Relaxed structures: I4/mcm W2B(211) on P63/mmc Ru(0001)

2 cells of W2B(211) on 11 of Ru(0001), with [1-1-1] along [1-100]; the film is strained by +4.1% and +0.4% in the plane and −1.1% along its normal. The learned potential PET-MAD placed the film on the substrate, for up to three pairs of terminations. DFT then relaxed up to 6 Å on each side of the interface, with the rest of the substrate held and the rest of the film rigid, and the same atoms of each slab alone.

The interface (24 B, 66 Ru and 48 W atoms), relaxed in r2SCAN+rVV10:
138
Lattice="0 4.6751 0 -14.8454 -2.3375 0 0 0 38.4" pbc="T T F"
Ru -12.145 -0.78 7.188
Ru -9.446 -0.78 7.188
Ru -6.747 -0.78 7.188
Ru -13.495 1.557 7.188
Ru -10.796 1.557 7.188
Ru -8.097 1.557 7.188
Ru -5.397 1.557 7.188
Ru -2.698 1.557 7.188
Ru 0.001 1.557 7.188
Ru -4.048 3.895 7.188
Ru -1.349 3.895 7.188
Ru -13.496 -1.558 9.24
Ru -10.797 -1.558 9.24
Ru -12.146 0.779 9.24
Ru -9.447 0.779 9.24
Ru -6.748 0.779 9.24
Ru -4.049 0.779 9.24
Ru -1.349 0.779 9.24
Ru -8.097 3.117 9.24
Ru -5.398 3.117 9.24
Ru -2.699 3.117 9.24
Ru 0 3.117 9.24
Ru -12.147 -0.78 11.391
Ru -9.448 -0.78 11.391
Ru -6.749 -0.78 11.391
Ru -13.496 1.557 11.391
Ru -10.797 1.557 11.391
Ru -8.098 1.557 11.391
Ru -5.399 1.557 11.391
Ru -2.7 1.557 11.391
Ru -0.001 1.557 11.391
Ru -4.049 3.895 11.391
Ru -1.35 3.895 11.391
Ru -13.502 -1.574 13.534
Ru -10.799 -1.549 13.512
Ru -12.144 0.78 13.531
Ru -9.442 0.804 13.524
Ru -6.727 0.798 13.529
Ru -4.047 0.768 13.537
Ru -1.358 0.764 13.534
Ru -8.091 3.137 13.513
Ru -5.384 3.113 13.538
Ru -2.703 3.099 13.544
Ru 0 3.09 13.52
Ru -12.169 -0.801 15.63
Ru -9.443 -0.718 15.582
Ru -6.736 -0.742 15.619
Ru -13.494 1.54 15.645
Ru -0.003 1.475 15.646
Ru -10.774 1.584 15.634
Ru -8.107 1.606 15.609
Ru -1.338 3.852 15.646
Ru -2.71 1.507 15.678
Ru -5.375 1.566 15.689
Ru -4.039 3.881 15.719
Ru -10.774 -1.449 17.666
Ru -14.78 0.625 17.7
Ru -12.149 0.748 17.695
Ru -6.822 0.809 17.727
Ru -8.135 3.264 17.669
Ru -1.359 0.682 17.806
Ru -2.612 3.008 17.811
Ru -5.488 3.111 17.81
Ru -4.06 0.755 17.872
Ru -9.476 0.863 17.871
Ru -13.487 -1.657 18.079
B -7.742 -0.131 19.513
B -0.272 1.3 19.538
W -11.432 2.241 19.812
W -3.965 3.55 19.817
W -5.689 1.241 20.041
W -8.208 2.234 19.951
W -0.858 3.635 19.959
W -13.17 0.154 20.062
W -2.615 1.277 20.247
W -10.094 -0.07 20.301
B -13.681 2.495 20.441
B -6.257 3.534 20.455
B -11.63 0.982 21.744
B -4.225 2.212 21.73
W -7.809 -0.081 21.806
W -0.4 1.183 21.837
W -12.183 -1.271 22.152
W -4.753 -0.072 22.169
W -9.687 2.285 22.19
W -2.268 3.52 22.196
W -14.027 1.187 22.529
W -6.608 2.313 22.538
B -10.129 -0.026 22.647
B -2.708 1.196 22.64
B -8.28 -1.252 23.817
B -0.85 -0.056 23.82
W -11.739 1.083 24.012
W -4.317 2.259 24.005
W -8.642 1.098 24.318
W -1.224 2.3 24.325
W -13.647 -1.243 24.376
W -6.223 -0.087 24.381
W -10.547 -1.228 24.717
W -3.124 -0.059 24.717
B -13.972 1.09 24.897
B -6.549 2.259 24.897
B -12.228 -0.106 25.984
B -4.805 1.063 25.984
W -8.229 -1.296 26.165
W -0.806 -0.127 26.165
W -10.128 1.088 26.546
W -12.567 2.219 26.506
W -2.705 2.256 26.546
W -5.144 3.387 26.506
W -14.459 -0.108 26.858
W -7.037 1.061 26.858
B -10.558 -1.201 27.011
B -3.136 -0.033 27.011
B -8.601 2.137 28.234
B -1.179 3.305 28.234
W -12.21 -0.161 28.432
W -4.787 1.008 28.432
W -9.154 -0.185 28.704
W -1.731 0.983 28.704
W -14.012 2.258 28.771
W -6.589 3.426 28.771
W -10.939 2.195 28.955
W -3.517 3.364 28.955
B -14.571 -0.031 29.125
B -7.148 1.138 29.125
W -8.71 2.148 30.561
W -1.287 3.317 30.561
B -12.383 -1.509 30.822
B -4.96 -0.34 30.822
W -12.976 0.889 30.762
W -5.553 2.058 30.762
W -10.465 -0.197 30.886
W -3.042 0.972 30.886
W -14.751 -1.345 30.987
W -7.329 -0.177 30.987
B -10.964 2.127 31.233
B -3.541 3.296 31.233

The strained slab of I4/mcm W2B(211) alone (24 B and 48 W atoms), relaxed in r2SCAN+rVV10:
72
Lattice="0 4.6751 0 -14.8454 -2.3375 0 0 0 25.6" pbc="T T F"
B -7.857 0.051 6.996
B -0.434 1.22 6.996
W -11.464 2.364 7.242
W -4.041 3.533 7.242
W -8.327 2.389 7.347
W -0.905 3.558 7.347
B -13.836 -2.143 7.373
B -6.413 -0.974 7.373
W -13.256 0.118 7.478
W -5.833 1.287 7.478
W -10.091 0.063 7.681
W -2.669 1.232 7.681
B -11.704 1.096 9.075
B -4.282 2.265 9.075
W -7.809 -0.012 9.268
W -0.386 1.157 9.268
W -12.174 -1.231 9.478
W -4.752 -0.063 9.478
W -9.647 2.346 9.542
W -2.224 3.514 9.542
W -14.025 1.187 9.864
W -6.602 2.356 9.864
B -10.117 0.02 10.019
B -2.694 1.188 10.019
B -8.273 -1.221 11.201
B -0.85 -0.052 11.201
W -11.733 1.127 11.361
W -4.311 2.296 11.361
W -8.643 1.149 11.693
W -1.221 2.318 11.693
W -13.646 -1.22 11.752
W -6.223 -0.051 11.752
W -10.546 -1.192 12.078
W -3.124 -0.023 12.078
B -13.971 1.126 12.258
B -6.548 2.295 12.258
B -12.228 -0.069 13.345
B -4.805 1.099 13.345
W -8.228 -1.259 13.526
W -0.805 -0.09 13.526
W -10.127 1.124 13.907
W -12.567 2.255 13.867
W -2.705 2.293 13.907
W -5.144 3.424 13.867
W -14.459 -0.071 14.219
W -7.036 1.098 14.219
B -10.558 -1.165 14.372
B -3.135 0.004 14.372
B -8.601 2.173 15.595
B -1.178 3.342 15.595
W -12.209 -0.125 15.793
W -4.787 1.044 15.793
W -9.154 -0.149 16.065
W -1.731 1.02 16.065
W -14.011 2.294 16.132
W -6.589 3.463 16.132
W -10.939 2.232 16.316
W -3.516 3.4 16.316
B -14.571 0.005 16.486
B -7.148 1.174 16.486
W -8.71 2.184 17.922
W -1.287 3.353 17.922
W -12.975 0.925 18.122
W -5.552 2.094 18.122
B -12.383 -1.473 18.183
B -4.96 -0.304 18.183
W -10.465 -0.161 18.247
W -3.042 1.008 18.247
W -14.751 -1.309 18.348
W -7.328 -0.14 18.348
B -10.963 2.163 18.594
B -3.541 3.332 18.594
